Relaxed structures from a DFT study of rutile TiO2 with 1 Sn for Ti in 8 formula units; (101) film clamped to the lattice of IrO2

They can include metastable forms, forms that only their symmetry keeps from distorting, and reference structures, such as a clean host or a free molecule. Many lattices were held, and may come from another functional. Learned potentials proposed many of the starting structures, and made any amorphous part.

A crystal, started in the rutile structure (SnTi7O16), relaxed in PBEsol while clamped as a (101) film:
{"group": "P-1", "cell": {"a": 6.438, "b": 6.462, "c": 7.459, "alpha": 115.3, "beta": 113.72, "gamma": 92.2}, "sites": [["O", "2i", 0.0095, 0.1949, 0.4999], ["O", "2i", 0.0709, 0.3856, 0.2513], ["O", "2i", 0.1659, 0.8577, 0.2363], ["O", "2i", 0.2408, 0.0557, 0.0013], ["O", "2i", 0.2623, 0.4492, 0.0046], ["O", "2i", 0.3177, 0.6329, 0.7459], ["O", "2i", 0.4312, 0.1229, 0.7665], ["O", "2i", 0.488, 0.3108, 0.4985], ["Sn", "1f", 0.5, 0, 0.5], ["Ti", "1g", 0, 0.5, 0.5], ["Ti", "2i", 0.1262, 0.1362, 0.7497], ["Ti", "2i", 0.2435, 0.7569, 0.9902], ["Ti", "2i", 0.3738, 0.3786, 0.2451]]}

A crystal, started in the rutile structure (SnTi7O16), relaxed in r2SCAN+rVV10 while clamped as a (101) film:
{"group": "P-1", "cell": {"a": 6.439, "b": 6.449, "c": 7.471, "alpha": 115.16, "beta": 113.88, "gamma": 92.06}, "sites": [["O", "2i", 0.0098, 0.1957, 0.5012], ["O", "2i", 0.0709, 0.3855, 0.2512], ["O", "2i", 0.167, 0.8593, 0.2375], ["O", "2i", 0.2409, 0.0541, 0.0014], ["O", "2i", 0.2612, 0.4477, 0.0035], ["O", "2i", 0.3183, 0.6331, 0.7465], ["O", "2i", 0.4309, 0.122, 0.7648], ["O", "2i", 0.4885, 0.3105, 0.4991], ["Sn", "1f", 0.5, 0, 0.5], ["Ti", "1g", 0, 0.5, 0.5], ["Ti", "2i", 0.1253, 0.1228, 0.7505], ["Ti", "2i", 0.2449, 0.7422, 0.9909], ["Ti", "2i", 0.3731, 0.3706, 0.2457]]}

A crystal, started in the rutile structure (SnTi7O16), relaxed in LDA while clamped as a (101) film:
{"group": "P-1", "cell": {"a": 6.401, "b": 6.402, "c": 7.408, "alpha": 113.9, "beta": 115.21, "gamma": 92.18}, "sites": [["O", "2i", 0.0515, 0.2373, 0.496], ["O", "2i", 0.1131, 0.4285, 0.2484], ["O", "2i", 0.134, 0.8183, 0.2459], ["O", "2i", 0.1892, 0.0132, 0.0012], ["O", "2i", 0.3041, 0.4889, 0.9987], ["O", "2i", 0.3573, 0.6655, 0.736], ["O", "2i", 0.3786, 0.0691, 0.7337], ["O", "2i", 0.4462, 0.2603, 0.499], ["Sn", "1d", 0.5, 0, 0], ["Ti", "1c", 0, 0.5, 0], ["Ti", "2i", 0.1282, 0.1272, 0.2551], ["Ti", "2i", 0.2447, 0.7444, 0.4899], ["Ti", "2i", 0.3746, 0.3747, 0.7499]]}
